Relaxed crystal structures

Ta2Fe4InGa (P4/mmm), relaxed in r2SCAN:
{"group": "P4/mmm", "cell": {"a": 4.299, "c": 6.144}, "sites": [["In", "1a", 0, 0, 0], ["Ga", "1d", 0.5, 0.5, 0.5], ["Ta", "1c", 0.5, 0.5, 0], ["Ta", "1b", 0, 0, 0.5], ["Fe", "4i", 0, 0.5, 0.259]]}

Ta2Pt2InGa (P-4m2), relaxed in r2SCAN:
{"group": "P-4m2", "cell": {"a": 4.327, "c": 6.131}, "sites": [["In", "1a", 0, 0, 0], ["Ga", "1c", 0.5, 0.5, 0.5], ["Ta", "1b", 0.5, 0.5, 0], ["Ta", "1d", 0, 0, 0.5], ["Pt", "2g", 0, 0.5, 0.2597]]}

W2Ir2InGa (P-4m2), relaxed in r2SCAN:
{"group": "P-4m2", "cell": {"a": 4.246, "c": 6.02}, "sites": [["In", "1a", 0, 0, 0], ["Ga", "1c", 0.5, 0.5, 0.5], ["W", "1b", 0.5, 0.5, 0], ["W", "1d", 0, 0, 0.5], ["Ir", "2g", 0, 0.5, 0.2599]]}

Ta2Ni2InGa (P-4m2), relaxed in r2SCAN:
{"group": "P-4m2", "cell": {"a": 4.119, "c": 5.829}, "sites": [["In", "1a", 0, 0, 0], ["Ga", "1c", 0.5, 0.5, 0.5], ["Ta", "1b", 0.5, 0.5, 0], ["Ta", "1d", 0, 0, 0.5], ["Ni", "2g", 0, 0.5, 0.2602]]}

InGa3As4 (Pmn21), relaxed in r2SCAN:
{"group": "Pmn2_1", "cell": {"a": 8.144, "b": 7.048, "c": 6.71}, "sites": [["In", "2a", 0, 0.8349, 0], ["Ga", "2a", 0, 0.1729, 0.4989], ["Ga", "4b", 0.2509, 0.3355, -0.0016], ["As", "2a", 0, 0.8385, 0.393], ["As", "2a", 0, 0.1856, 0.8663], ["As", "4b", 0.2385, 0.3405, 0.3659]]}
